Relaxed structures from a DFT study of the bcc W(110) / 12.3 Si atoms per nm² / bcc W(110) junction

They can include metastable forms and reference structures, such as a clean host or a free molecule. Learned potentials proposed many of the starting structures, and made any amorphous part.

The stack (Si7W81), relaxed in r2SCAN under constraints:
88
Lattice="7.7624 0 0 2.5875 7.3185 0 0 0 36" pbc="T T F"
W 3.881 0 6.5
W 1.294 0.915 6.5
W 6.469 1.83 6.5
W 3.881 2.744 6.5
W 1.294 3.659 6.5
W 6.469 4.574 6.5
W 3.881 5.489 6.5
W 9.056 6.404 6.5
W 0 0 8.741
W 5.175 0.915 8.741
W 2.587 1.83 8.741
W 7.762 2.744 8.741
W 5.175 3.659 8.741
W 2.587 4.574 8.741
W 7.762 5.489 8.741
W 5.175 6.404 8.741
W 3.883 0.001 10.988
W 1.293 0.918 10.982
W 6.47 1.832 10.989
W 3.882 2.746 10.991
W 9.053 3.659 10.989
W 6.47 4.572 10.996
W 3.879 5.488 10.987
W 9.054 6.403 10.989
W 7.755 0.008 13.205
W 5.18 0.924 13.219
W 2.589 1.839 13.212
W 5.191 3.664 13.233
W 2.573 4.57 13.217
W 7.748 5.474 13.23
W 5.173 6.406 13.204
W 7.76 2.751 13.26
W 3.891 -0.001 15.419
W 1.325 0.893 15.407
W 3.892 2.764 15.434
W 3.863 5.474 15.395
W 9.039 6.41 15.408
W 6.472 1.836 15.502
W 9.051 3.654 15.524
W 6.432 4.62 15.565
Si 5.285 0.599 17.517
Si 8.04 2.372 17.541
Si 5.335 3.201 17.542
Si 2.871 4.338 17.53
Si 8.127 5.208 17.524
Si 5.15 6.338 17.52
W 2.74 1.613 17.62
W 2.688 7.177 17.552
W 6.337 4.725 19.444
W 6.446 1.913 19.568
W 8.992 3.714 19.555
W 8.912 6.493 19.636
W 1.24 0.942 19.715
W 3.838 2.83 19.677
W 3.78 5.524 19.67
Si 3.793 0.093 19.759
W 5.108 1.002 21.836
W 7.679 2.831 21.807
W 5.122 3.74 21.835
W 7.658 5.561 21.812
W 5.089 6.472 21.848
W 7.665 0.071 21.862
W 2.515 1.907 21.857
W 2.489 4.649 21.85
W 3.802 0.076 24.067
W 1.205 0.993 24.08
W 6.388 1.909 24.072
W 3.802 2.826 24.075
W 8.971 3.738 24.061
W 6.387 4.646 24.069
W 3.799 5.564 24.072
W 8.968 6.477 24.074
W 7.68 0.076 26.317
W 5.093 0.99 26.317
W 2.505 1.905 26.317
W 7.68 2.82 26.317
W 5.093 3.735 26.317
W 2.505 4.65 26.317
W 7.68 5.564 26.317
W 5.093 6.479 26.317
W 3.799 0.076 28.557
W 1.212 0.99 28.557
W 6.387 1.905 28.557
W 3.799 2.82 28.557
W 8.974 3.735 28.557
W 6.387 4.65 28.557
W 3.799 5.564 28.557
W 8.974 6.479 28.557

The stack (Si7W81), relaxed in r2SCAN under constraints:
88
Lattice="7.7624 0 0 2.5875 7.3185 0 0 0 36" pbc="T T F"
W 3.881 0 6.5
W 1.294 0.915 6.5
W 6.469 1.83 6.5
W 3.881 2.744 6.5
W 1.294 3.659 6.5
W 6.469 4.574 6.5
W 3.881 5.489 6.5
W 9.056 6.404 6.5
W 0 0 8.741
W 5.175 0.915 8.741
W 2.587 1.83 8.741
W 7.762 2.744 8.741
W 5.175 3.659 8.741
W 2.587 4.574 8.741
W 7.762 5.489 8.741
W 5.175 6.404 8.741
W 3.881 0.003 10.993
W 1.298 0.915 10.988
W 6.467 1.831 10.994
W 3.882 2.743 10.991
W 1.294 3.655 10.985
W 6.467 4.572 10.989
W 3.886 5.488 10.984
W 9.056 6.405 10.989
W 0.008 0.002 13.204
W 5.17 0.923 13.24
W 2.595 1.827 13.243
W 7.753 2.733 13.222
W 5.176 3.653 13.242
W 2.594 4.566 13.201
W 7.759 5.484 13.203
W 5.191 6.409 13.223
W 9.034 3.659 15.398
W 3.892 5.51 15.397
W 9.054 6.407 15.37
W 1.309 0.912 15.484
W 6.49 1.791 15.513
W 3.885 2.743 15.491
W 6.471 4.557 15.485
W 6.499 7.287 15.517
Si 7.521 0.114 17.505
Si 4.869 1.353 17.505
Si 2.288 2.226 17.505
Si 7.572 3.161 17.505
Si 4.908 4.072 17.505
W 2.472 4.747 17.505
Si 7.735 5.752 17.505
Si 4.836 6.729 17.505
W 1.308 0.912 19.526
W 6.49 1.791 19.496
W 3.885 2.743 19.518
W 6.471 4.557 19.524
W 6.498 7.287 19.492
W 9.034 3.659 19.612
W 3.892 5.51 19.612
W 9.054 6.407 19.639
W 0.01 0.002 21.805
W 5.171 0.923 21.769
W 2.597 1.828 21.767
W 7.754 2.733 21.787
W 5.177 3.653 21.768
W 2.596 4.566 21.808
W 7.76 5.484 21.806
W 5.193 6.409 21.786
W 3.883 0.003 24.016
W 1.3 0.915 24.021
W 6.469 1.831 24.015
W 3.884 2.744 24.018
W 1.296 3.655 24.024
W 6.469 4.572 24.021
W 3.888 5.488 24.025
W 9.058 6.405 24.02
W 0.003 0.001 26.268
W 5.178 0.916 26.268
W 2.59 1.83 26.268
W 7.765 2.745 26.268
W 5.178 3.66 26.268
W 2.59 4.575 26.268
W 7.765 5.49 26.268
W 5.178 6.404 26.268
W 3.884 0.001 28.509
W 1.297 0.916 28.509
W 6.472 1.83 28.509
W 3.884 2.745 28.509
W 1.297 3.66 28.509
W 6.472 4.575 28.509
W 3.884 5.49 28.509
W 9.059 6.404 28.509

The stack (Si7W81), relaxed in r2SCAN under constraints:
88
Lattice="7.7624 0 0 2.5875 7.3185 0 0 0 36" pbc="T T F"
W 3.881 0 6.5
W 1.294 0.915 6.5
W 6.469 1.83 6.5
W 3.881 2.744 6.5
W 1.294 3.659 6.5
W 6.469 4.574 6.5
W 3.881 5.489 6.5
W 9.056 6.404 6.5
W 0 0 8.741
W 5.175 0.915 8.741
W 2.587 1.83 8.741
W 7.762 2.744 8.741
W 5.175 3.659 8.741
W 2.587 4.574 8.741
W 7.762 5.489 8.741
W 5.175 6.404 8.741
W 3.884 0 10.991
W 1.291 0.913 10.985
W 6.47 1.828 10.994
W 3.882 2.746 10.982
W 9.054 3.658 10.993
W 6.47 4.573 10.988
W 3.88 5.491 10.985
W 9.057 6.405 10.993
W 7.756 0.001 13.247
W 5.179 0.922 13.219
W 2.582 1.825 13.21
W 7.755 2.738 13.226
W 5.184 3.661 13.22
W 2.585 4.573 13.212
W 7.767 5.491 13.228
W 5.176 6.403 13.213
W 3.883 2.739 15.384
W 9.053 3.677 15.409
W 3.889 5.496 15.442
W 6.485 7.299 15.411
W 1.302 0.923 15.463
W 6.463 4.549 15.505
W 9.028 6.397 15.485
W 6.48 1.828 15.587
Si 5.162 0.733 17.547
Si 8.012 2.593 17.517
Si 4.96 3.69 17.503
W 2.721 1.862 17.591
W 2.559 4.606 17.602
Si 7.767 5.327 17.624
W 5.259 6.363 17.643
Si 2.813 7.169 17.585
W 9.059 6.612 19.65
W 1.238 1.03 19.721
W 8.884 3.781 19.68
W 3.91 0.127 19.756
W 3.992 2.881 19.757
W 3.873 5.597 19.772
Si 6.426 4.796 19.894
Si 6.431 1.921 19.967
W 7.728 0.132 21.941
W 2.555 1.966 21.941
W 2.549 4.689 21.946
W 5.139 1.031 22.003
W 7.745 2.873 22
W 5.16 3.794 21.994
W 7.761 5.622 21.96
W 5.161 6.527 21.968
W 3.858 0.135 24.202
W 1.278 1.039 24.199
W 6.449 1.953 24.215
W 3.857 2.882 24.2
W 9.037 3.786 24.2
W 6.451 4.709 24.212
W 3.849 5.623 24.194
W 9.036 6.527 24.199
W 7.74 0.128 26.447
W 5.152 1.043 26.447
W 2.565 1.958 26.447
W 7.74 2.873 26.447
W 5.152 3.787 26.447
W 2.565 4.702 26.447
W 7.74 5.617 26.447
W 5.152 6.532 26.447
W 3.858 0.128 28.688
W 1.271 1.043 28.688
W 6.446 1.958 28.688
W 3.858 2.873 28.688
W 9.033 3.787 28.688
W 6.446 4.702 28.688
W 3.858 5.617 28.688
W 9.033 6.532 28.688

The stack (Si7W80), relaxed in r2SCAN under constraints:
87
Lattice="7.7624 0 0 2.5875 7.3185 0 0 0 36" pbc="T T F"
W 3.881 0 6.5
W 1.294 0.915 6.5
W 6.469 1.83 6.5
W 3.881 2.744 6.5
W 1.294 3.659 6.5
W 6.469 4.574 6.5
W 3.881 5.489 6.5
W 9.056 6.404 6.5
W 0 0 8.741
W 5.175 0.915 8.741
W 2.587 1.83 8.741
W 7.762 2.744 8.741
W 5.175 3.659 8.741
W 2.587 4.574 8.741
W 7.762 5.489 8.741
W 5.175 6.404 8.741
W 3.881 0 10.989
W 1.292 0.916 10.988
W 6.47 1.83 10.992
W 3.88 2.745 10.988
W 1.294 3.658 10.989
W 6.469 4.572 10.991
W 3.88 5.487 10.991
W 9.058 6.402 10.991
W 5.179 0.923 13.206
W 2.585 1.832 13.224
W 7.766 2.736 13.23
W 5.178 3.66 13.235
W 2.593 4.569 13.23
W 7.767 5.483 13.217
W 5.164 6.403 13.206
W 2.586 7.314 13.235
W 9.041 3.68 15.448
W 6.463 4.596 15.444
W 9.034 6.415 15.447
W 6.483 7.297 15.38
W 1.316 0.898 15.485
W 6.473 1.822 15.467
W 3.89 2.716 15.481
W 3.887 5.48 15.469
Si 7.534 0.336 17.443
Si 5 0.918 17.443
Si 2.277 2.273 17.443
Si 7.451 3.28 17.443
Si 4.936 3.981 17.443
Si 2.182 5.047 17.443
Si 5.23 6.568 17.443
W 1.316 0.898 19.402
W 6.472 1.822 19.42
W 3.89 2.715 19.405
W 9.041 3.68 19.438
W 6.463 4.596 19.443
W 3.887 5.48 19.417
W 9.034 6.415 19.439
W 6.482 7.297 19.506
W 5.179 0.923 21.68
W 2.585 1.831 21.662
W 7.766 2.735 21.656
W 5.178 3.66 21.651
W 2.593 4.569 21.656
W 7.766 5.483 21.67
W 5.164 6.403 21.68
W 2.585 7.314 21.651
W 3.881 -0.001 23.897
W 1.292 0.916 23.898
W 6.47 1.83 23.895
W 3.88 2.745 23.898
W 1.294 3.658 23.898
W 6.469 4.572 23.895
W 3.88 5.487 23.895
W 9.057 6.402 23.895
W -0.001 0 26.145
W 5.174 0.915 26.145
W 2.587 1.829 26.145
W 7.762 2.744 26.145
W 5.174 3.659 26.145
W 2.587 4.574 26.145
W 7.762 5.489 26.145
W 5.174 6.403 26.145
W 3.881 0 28.386
W 1.293 0.915 28.386
W 6.468 1.829 28.386
W 3.881 2.744 28.386
W 1.293 3.659 28.386
W 6.468 4.574 28.386
W 3.881 5.489 28.386
W 9.056 6.403 28.386

The stack (Si7W80), relaxed in r2SCAN under constraints:
87
Lattice="7.7624 0 0 2.5875 7.3185 0 0 0 36" pbc="T T F"
W 3.881 0 6.5
W 1.294 0.915 6.5
W 6.469 1.83 6.5
W 3.881 2.744 6.5
W 1.294 3.659 6.5
W 6.469 4.574 6.5
W 3.881 5.489 6.5
W 9.056 6.404 6.5
W 0 0 8.741
W 5.175 0.915 8.741
W 2.587 1.83 8.741
W 7.762 2.744 8.741
W 5.175 3.659 8.741
W 2.587 4.574 8.741
W 7.762 5.489 8.741
W 5.175 6.404 8.741
W 3.886 0.003 10.979
W 1.297 0.922 10.987
W 6.472 1.834 10.99
W 3.879 2.744 11.002
W 9.052 3.656 10.992
W 6.469 4.568 10.989
W 3.878 5.485 10.982
W 9.058 6.404 10.977
W 0.026 0.03 13.202
W 5.2 0.922 13.235
W 2.591 1.844 13.218
W 5.168 3.642 13.219
W 2.563 4.58 13.242
W 7.76 5.485 13.203
W 5.174 6.397 13.184
W 7.762 2.743 13.269
Si 9.051 6.457 15.222
W 3.855 0.008 15.363
W 1.305 0.886 15.426
W 6.484 4.592 15.389
W 3.87 5.481 15.386
W 3.862 2.763 15.455
W 6.425 1.843 15.609
W 9.021 3.638 15.558
Si 4.509 1.153 17.497
Si 8.181 2.103 17.496
Si 5.372 3.636 17.496
Si 2.925 4.242 17.496
Si 7.814 5.492 17.496
W 5.257 6.342 17.496
W 10.113 6.836 17.496
W 6.424 1.844 19.383
W 9.02 3.639 19.435
W 3.862 2.764 19.538
W 3.854 0.009 19.629
W 1.304 0.886 19.566
W 6.484 4.592 19.603
W 3.869 5.481 19.606
Si 9.05 6.458 19.769
W 7.762 2.744 21.723
W 0.026 0.031 21.789
W 5.2 0.923 21.757
W 2.591 1.846 21.774
W 5.168 3.643 21.773
W 2.563 4.581 21.75
W 7.76 5.486 21.788
W 5.174 6.398 21.808
W 3.886 0.005 24.012
W 1.297 0.923 24.005
W 6.472 1.835 24.002
W 3.879 2.746 23.99
W 9.052 3.658 23.999
W 6.47 4.57 24.002
W 3.879 5.486 24.01
W 9.058 6.405 24.014
W 0 0.002 26.25
W 5.175 0.917 26.25
W 2.588 1.832 26.25
W 7.763 2.747 26.25
W 5.175 3.662 26.25
W 2.588 4.576 26.25
W 7.763 5.491 26.25
W 5.175 6.406 26.25
W 3.882 0.002 28.491
W 1.294 0.917 28.491
W 6.469 1.832 28.491
W 3.882 2.747 28.491
W 1.294 3.662 28.491
W 6.469 4.576 28.491
W 3.882 5.491 28.491
W 9.057 6.406 28.491

The stack (Si7W80), relaxed in r2SCAN under constraints:
87
Lattice="7.7624 0 0 2.5875 7.3185 0 0 0 36" pbc="T T F"
W 3.881 0 6.5
W 1.294 0.915 6.5
W 6.469 1.83 6.5
W 3.881 2.744 6.5
W 1.294 3.659 6.5
W 6.469 4.574 6.5
W 3.881 5.489 6.5
W 9.056 6.404 6.5
W 0 0 8.741
W 5.175 0.915 8.741
W 2.587 1.83 8.741
W 7.762 2.744 8.741
W 5.175 3.659 8.741
W 2.587 4.574 8.741
W 7.762 5.489 8.741
W 5.175 6.404 8.741
W 3.881 0.005 10.977
W 1.29 0.916 10.992
W 6.47 1.836 10.989
W 3.882 2.746 10.998
W 1.292 3.651 10.986
W 6.467 4.568 10.987
W 3.881 5.481 10.983
W 9.056 6.402 10.979
W 0.01 0.015 13.213
W 5.209 0.921 13.222
W 2.598 1.834 13.2
W 5.191 3.657 13.242
W 2.573 4.581 13.234
W 7.74 5.472 13.176
W 5.17 6.4 13.203
W 7.768 2.739 13.277
Si 8.991 6.348 15.212
W 1.354 0.931 15.433
W 3.887 2.735 15.412
W 3.841 5.512 15.424
W 6.499 7.308 15.361
W 9.029 3.674 15.498
W 6.466 4.598 15.471
W 6.516 1.717 15.641
Si 4.941 0.936 17.508
Si 2.566 2.039 17.539
Si 7.498 3.384 17.53
W 5.268 6.538 17.534
Si 0.105 0.158 17.562
W 4.96 3.723 17.637
Si 2.57 4.977 17.561
W 6.601 1.843 19.49
W 1.434 3.677 19.497
W 6.614 4.651 19.645
W 9.232 6.428 19.591
W 4.04 0.02 19.679
W 1.459 0.952 19.655
W 4.022 5.547 19.717
Si 4.077 2.804 19.876
W 5.337 0.979 21.827
W 7.914 2.785 21.803
W 2.736 4.599 21.835
W 0.127 0.048 21.851
W 2.727 1.867 21.871
W 5.36 3.723 21.884
W 7.925 5.53 21.853
W 5.322 6.453 21.886
W 4.038 0.049 24.093
W 1.439 0.965 24.082
W 6.624 1.878 24.079
W 4.033 2.792 24.094
W 1.438 3.704 24.082
W 6.628 4.625 24.086
W 4.027 5.539 24.088
W 9.205 6.45 24.068
W 0.15 0.048 26.329
W 5.324 0.963 26.329
W 2.737 1.877 26.329
W 7.912 2.792 26.329
W 5.325 3.707 26.329
W 2.737 4.622 26.329
W 7.912 5.537 26.329
W 5.324 6.451 26.329
W 4.031 0.048 28.57
W 1.443 0.963 28.57
W 6.618 1.877 28.57
W 4.031 2.792 28.57
W 1.443 3.707 28.57
W 6.618 4.622 28.57
W 4.031 5.537 28.57
W 9.206 6.451 28.57

The stack (Si7W80), relaxed in r2SCAN under constraints:
87
Lattice="7.7624 0 0 2.5875 7.3185 0 0 0 36" pbc="T T F"
W 3.881 0 6.5
W 1.294 0.915 6.5
W 6.469 1.83 6.5
W 3.881 2.744 6.5
W 1.294 3.659 6.5
W 6.469 4.574 6.5
W 3.881 5.489 6.5
W 9.056 6.404 6.5
W 0 0 8.741
W 5.175 0.915 8.741
W 2.587 1.83 8.741
W 7.762 2.744 8.741
W 5.175 3.659 8.741
W 2.587 4.574 8.741
W 7.762 5.489 8.741
W 5.175 6.404 8.741
W 3.885 0.001 10.98
W 1.295 0.918 10.977
W 6.473 1.834 10.993
W 3.883 2.744 10.987
W 1.296 3.663 11.001
W 6.469 4.571 10.984
W 3.874 5.484 10.983
W 9.057 6.403 10.985
W 5.198 0.94 13.229
W 2.616 1.836 13.229
W 7.777 2.749 13.205
W 5.158 3.657 13.243
W 2.586 4.557 13.246
W 7.759 5.502 13.23
W 5.137 6.38 13.17
W 10.346 7.313 13.227
Si 6.456 7.284 15.157
W 1.338 0.933 15.358
W 6.525 1.859 15.429
W 6.452 4.582 15.379
W 1.306 3.687 15.491
W 3.884 5.511 15.481
W 9.044 6.406 15.454
W 3.942 2.696 15.625
W 0.096 0.171 17.496
Si 5.32 0.9 17.495
Si 2.064 2.079 17.496
Si 5.097 4.134 17.496
Si 7.703 4.793 17.497
Si 2.434 4.9 17.496
W 5.716 6.888 17.496
W 3.941 2.696 19.367
W 1.305 3.687 19.501
W 3.882 5.512 19.511
W 9.042 6.406 19.537
W 1.336 0.933 19.634
W 6.524 1.86 19.562
W 6.45 4.581 19.613
Si 6.454 7.284 19.836
W 5.158 3.657 21.749
W 2.585 4.557 21.745
W 5.197 0.94 21.763
W 2.616 1.836 21.763
W 7.777 2.749 21.787
W 7.758 5.502 21.761
W 5.136 6.38 21.822
W 10.345 7.313 21.765
W 3.885 0.001 24.011
W 1.295 0.919 24.014
W 6.473 1.834 23.999
W 3.883 2.744 24.004
W 1.296 3.664 23.99
W 6.468 4.571 24.008
W 3.874 5.485 24.008
W 9.056 6.403 24.006
W 0 0.001 26.25
W 5.175 0.916 26.25
W 2.588 1.831 26.25
W 7.763 2.745 26.25
W 5.175 3.66 26.25
W 2.588 4.575 26.25
W 7.763 5.49 26.25
W 5.175 6.405 26.25
W 3.881 0.001 28.491
W 1.294 0.916 28.491
W 6.469 1.831 28.491
W 3.881 2.745 28.491
W 1.294 3.66 28.491
W 6.469 4.575 28.491
W 3.881 5.49 28.491
W 9.056 6.405 28.491

The stack (Si7W82), relaxed in r2SCAN under constraints:
89
Lattice="7.7624 0 0 2.5875 7.3185 0 0 0 36" pbc="T T F"
W 3.881 0 6.5
W 1.294 0.915 6.5
W 6.469 1.83 6.5
W 3.881 2.744 6.5
W 1.294 3.659 6.5
W 6.469 4.574 6.5
W 3.881 5.489 6.5
W 9.056 6.404 6.5
W 0 0 8.741
W 5.175 0.915 8.741
W 2.587 1.83 8.741
W 7.762 2.744 8.741
W 5.175 3.659 8.741
W 2.587 4.574 8.741
W 7.762 5.489 8.741
W 5.175 6.404 8.741
W 1.294 0.91 10.984
W 6.468 1.828 10.992
W 3.878 2.744 10.987
W 1.295 3.66 10.988
W 6.465 4.576 10.983
W 3.879 5.487 10.993
W 9.056 6.403 10.989
W 6.468 7.317 10.983
W 5.187 0.924 13.218
W 2.593 1.826 13.232
W 7.767 2.744 13.185
W 5.165 3.664 13.225
W 2.574 4.567 13.229
W 7.765 5.498 13.232
W 5.177 6.408 13.216
W 2.594 7.308 13.237
W 6.502 1.857 15.391
W 6.43 4.605 15.414
W 3.94 0.035 15.456
W 1.322 0.86 15.454
W 3.849 2.772 15.489
W 8.96 3.599 15.454
W 3.87 5.471 15.48
W 9.076 6.38 15.502
Si 8.265 1.725 17.638
Si 7.041 3.686 17.635
Si 4.567 4.138 17.628
Si 2.934 6.55 17.641
W 5.516 1.248 17.695
Si 3.092 1.776 17.725
W 5.498 6.569 17.711
Si 7.964 6.084 17.787
W 1.939 4.132 17.968
W 4.288 0.305 19.885
W 1.725 1.289 19.864
W 6.884 2.156 19.89
W 4.255 3.057 19.912
W 6.98 4.884 19.894
W 4.265 5.754 19.864
W 9.479 6.692 19.89
Si 1.721 3.967 20.349
W 0.413 0.302 22.112
W 5.595 1.225 22.131
W 2.995 2.132 22.121
W 5.584 3.965 22.116
W 8.179 5.798 22.122
W 5.582 6.705 22.118
W 8.148 3.028 22.2
W 3.031 4.906 22.214
W 4.295 0.308 24.363
W 1.712 1.219 24.379
W 6.876 2.132 24.377
W 4.302 3.047 24.381
W 1.708 3.967 24.388
W 6.882 4.887 24.38
W 4.306 5.803 24.381
W 9.47 6.72 24.383
W 0.413 0.307 26.624
W 5.588 1.222 26.624
W 3.001 2.136 26.624
W 8.176 3.051 26.624
W 5.588 3.966 26.624
W 3.001 4.881 26.624
W 8.176 5.796 26.624
W 5.588 6.71 26.624
W 4.295 0.307 28.865
W 1.707 1.222 28.865
W 6.882 2.136 28.865
W 4.295 3.051 28.865
W 1.707 3.966 28.865
W 6.882 4.881 28.865
W 4.295 5.796 28.865
W 9.47 6.71 28.865

The stack (Si7W82), relaxed in r2SCAN under constraints:
89
Lattice="7.7624 0 0 2.5875 7.3185 0 0 0 36" pbc="T T F"
W 3.881 0 6.5
W 1.294 0.915 6.5
W 6.469 1.83 6.5
W 3.881 2.744 6.5
W 1.294 3.659 6.5
W 6.469 4.574 6.5
W 3.881 5.489 6.5
W 9.056 6.404 6.5
W 0 0 8.741
W 5.175 0.915 8.741
W 2.587 1.83 8.741
W 7.762 2.744 8.741
W 5.175 3.659 8.741
W 2.587 4.574 8.741
W 7.762 5.489 8.741
W 5.175 6.404 8.741
W 1.282 0.907 10.982
W 6.469 1.832 10.982
W 3.881 2.746 10.982
W 9.049 3.659 10.984
W 6.47 4.575 10.994
W 3.875 5.484 10.985
W 9.055 6.4 10.999
W 6.466 7.311 10.978
W 5.187 0.933 13.207
W 2.544 1.804 13.163
W 7.757 2.748 13.25
W 5.191 3.692 13.212
W 7.775 5.481 13.234
W 5.186 6.404 13.241
W 2.597 7.314 13.206
W 2.582 4.555 13.258
Si 3.809 2.707 15.098
W 3.95 0.062 15.375
W 6.385 1.872 15.439
W 9.117 6.464 15.444
W 1.324 0.832 15.493
W 8.971 3.581 15.539
W 6.458 4.69 15.524
W 3.857 5.433 15.505
W 3.373 2.208 17.506
Si 2.386 4.505 17.458
Si 7.063 3.472 17.629
Si 2.987 6.891 17.612
Si 5.648 1.034 17.724
Si 0.973 1.925 17.725
Si 4.856 4.396 17.721
W 8.072 5.81 17.719
W 5.601 6.815 17.725
W 4.442 0.386 19.906
W 7.102 2.189 19.856
W 4.484 3.116 19.905
W 1.876 4.032 19.889
W 7.009 4.933 19.922
W 4.413 5.873 19.9
W 9.597 6.783 19.887
W 1.928 1.312 19.952
W 0.559 0.363 22.137
W 5.738 1.276 22.133
W 3.16 2.191 22.147
W 8.326 3.105 22.132
W 5.739 4.021 22.138
W 3.137 4.931 22.122
W 8.314 5.852 22.129
W 5.735 6.768 22.144
W 4.45 0.365 24.37
W 1.857 1.28 24.368
W 7.034 2.194 24.37
W 4.447 3.112 24.372
W 1.859 4.025 24.361
W 7.036 4.939 24.367
W 4.445 5.854 24.374
W 9.624 6.769 24.367
W 0.562 0.363 26.616
W 5.737 1.278 26.616
W 3.149 2.192 26.616
W 8.324 3.107 26.616
W 5.737 4.022 26.616
W 3.149 4.937 26.616
W 8.324 5.852 26.616
W 5.737 6.766 26.616
W 4.443 0.363 28.857
W 1.856 1.278 28.857
W 7.031 2.192 28.857
W 4.443 3.107 28.857
W 1.856 4.022 28.857
W 7.031 4.937 28.857
W 4.443 5.852 28.857
W 9.618 6.766 28.857

One of the parted halves (Si4W42), relaxed in r2SCAN with the first 16 atoms held:
46
Lattice="7.7624 0 0 2.5875 7.3185 0 0 0 36" pbc="T T F"
W 3.881 0 6.5
W 1.294 0.915 6.5
W 6.469 1.83 6.5
W 3.881 2.744 6.5
W 1.294 3.659 6.5
W 6.469 4.574 6.5
W 3.881 5.489 6.5
W 9.056 6.404 6.5
W 0 0 8.741
W 5.175 0.915 8.741
W 2.587 1.83 8.741
W 7.762 2.744 8.741
W 5.175 3.659 8.741
W 2.587 4.574 8.741
W 7.762 5.489 8.741
W 5.175 6.404 8.741
W 1.293 0.915 10.981
W 6.468 1.832 10.98
W 3.879 2.743 10.996
W 9.054 3.66 10.979
W 6.468 4.574 11
W 3.883 5.488 10.979
W 9.058 6.405 10.996
W 6.469 7.316 10.98
W 5.174 0.915 13.231
W 2.598 1.838 13.211
W 7.771 2.732 13.222
W 5.187 3.669 13.226
W 2.587 4.574 13.232
W 7.749 5.479 13.226
W 5.165 6.417 13.222
W 10.338 7.31 13.211
W 6.447 1.864 15.394
W 9.032 3.691 15.396
W 3.904 5.459 15.396
W 6.489 7.286 15.394
W 1.293 0.915 15.498
W 6.467 4.575 15.519
W 3.91 2.765 15.56
W 9.026 6.384 15.561
Si 5.174 0.915 17.434
Si 7.869 2.589 17.385
Si 2.587 4.574 17.435
Si 5.066 6.56 17.385
W 0.005 0.006 17.542
W 2.58 1.825 17.541

One of the parted halves (Si3W39), relaxed in r2SCAN with the first 16 atoms held:
42
Lattice="7.7624 0 0 2.5875 7.3185 0 0 0 36" pbc="T T F"
W 7.68 0.076 26.317
W 5.093 0.99 26.317
W 2.505 1.905 26.317
W 7.68 2.82 26.317
W 5.093 3.735 26.317
W 2.505 4.65 26.317
W 7.68 5.564 26.317
W 5.093 6.479 26.317
W 3.799 0.076 28.557
W 1.212 0.99 28.557
W 6.387 1.905 28.557
W 3.799 2.82 28.557
W 8.974 3.735 28.557
W 6.387 4.65 28.557
W 3.799 5.564 28.557
W 8.974 6.479 28.557
Si 7.551 2.965 17.806
Si 5.178 3.611 17.833
W 1.183 1.016 19.616
W 8.997 3.769 19.647
W 6.487 4.737 19.645
W 3.856 5.569 19.617
Si 3.775 0.095 19.651
W 6.281 1.842 19.655
W 3.738 2.766 19.657
W 8.975 6.472 19.708
W 7.68 0.079 21.804
W 2.498 1.869 21.826
W 7.671 2.827 21.821
W 5.095 3.728 21.83
W 2.531 4.654 21.834
W 7.686 5.588 21.844
W 5.081 6.463 21.827
W 5.078 0.992 21.873
W 3.797 0.076 24.087
W 1.209 0.994 24.071
W 6.387 1.901 24.072
W 3.799 2.824 24.079
W 8.975 3.734 24.058
W 6.386 4.648 24.078
W 3.797 5.565 24.067
W 8.982 6.475 24.079

One of the parted halves (Si5W42), relaxed in r2SCAN with the first 16 atoms held:
47
Lattice="7.7624 0 0 2.5875 7.3185 0 0 0 36" pbc="T T F"
W 3.881 0 6.5
W 1.294 0.915 6.5
W 6.469 1.83 6.5
W 3.881 2.744 6.5
W 1.294 3.659 6.5
W 6.469 4.574 6.5
W 3.881 5.489 6.5
W 9.056 6.404 6.5
W 0 0 8.741
W 5.175 0.915 8.741
W 2.587 1.83 8.741
W 7.762 2.744 8.741
W 5.175 3.659 8.741
W 2.587 4.574 8.741
W 7.762 5.489 8.741
W 5.175 6.404 8.741
W 1.288 0.91 10.983
W 6.468 1.828 10.985
W 3.88 2.744 10.989
W 9.053 3.66 10.98
W 6.473 4.577 11.007
W 3.88 5.489 10.985
W 9.054 6.402 10.998
W 6.468 7.315 10.98
W 5.18 0.913 13.225
W 2.585 1.828 13.182
W 7.762 2.74 13.234
W 5.199 3.676 13.213
W 2.588 4.581 13.229
W 7.756 5.484 13.24
W 5.17 6.405 13.235
W 10.34 7.313 13.228
W 6.458 1.856 15.427
W 3.859 2.732 15.385
W 9.052 3.693 15.428
W 3.903 5.475 15.425
W 6.499 7.304 15.427
W 1.289 0.913 15.475
W 9.034 6.386 15.542
W 6.445 4.556 15.6
Si 8.003 2.536 17.433
Si 5.064 6.703 17.429
Si 5.265 0.726 17.465
W 2.792 1.978 17.545
Si 4.968 3.478 17.513
Si 2.446 4.711 17.469
W 10.343 7.304 17.571

One of the parted halves (Si2W39), relaxed in r2SCAN with the first 16 atoms held:
41
Lattice="7.7624 0 0 2.5875 7.3185 0 0 0 36" pbc="T T F"
W 7.68 0.076 26.317
W 5.093 0.99 26.317
W 2.505 1.905 26.317
W 7.68 2.82 26.317
W 5.093 3.735 26.317
W 2.505 4.65 26.317
W 7.68 5.564 26.317
W 5.093 6.479 26.317
W 3.799 0.076 28.557
W 1.212 0.99 28.557
W 6.387 1.905 28.557
W 3.799 2.82 28.557
W 8.974 3.735 28.557
W 6.387 4.65 28.557
W 3.799 5.564 28.557
W 8.974 6.479 28.557
Si 5.093 3.735 17.919
Si 3.8 0.076 19.645
W 6.338 1.921 19.613
W 3.848 5.549 19.612
W 1.213 0.991 19.694
W 3.704 2.75 19.657
W 8.974 3.735 19.698
W 6.482 4.721 19.657
W 8.973 6.478 19.694
W 7.68 0.076 21.805
W 5.106 1.008 21.845
W 2.507 1.864 21.846
W 7.674 2.829 21.818
W 5.093 3.735 21.825
W 2.511 4.641 21.818
W 7.679 5.605 21.845
W 5.08 6.462 21.845
W 3.799 0.076 24.087
W 1.207 0.995 24.077
W 6.388 1.904 24.069
W 3.798 2.824 24.077
W 8.974 3.735 24.059
W 6.387 4.646 24.077
W 3.797 5.566 24.069
W 8.978 6.475 24.077
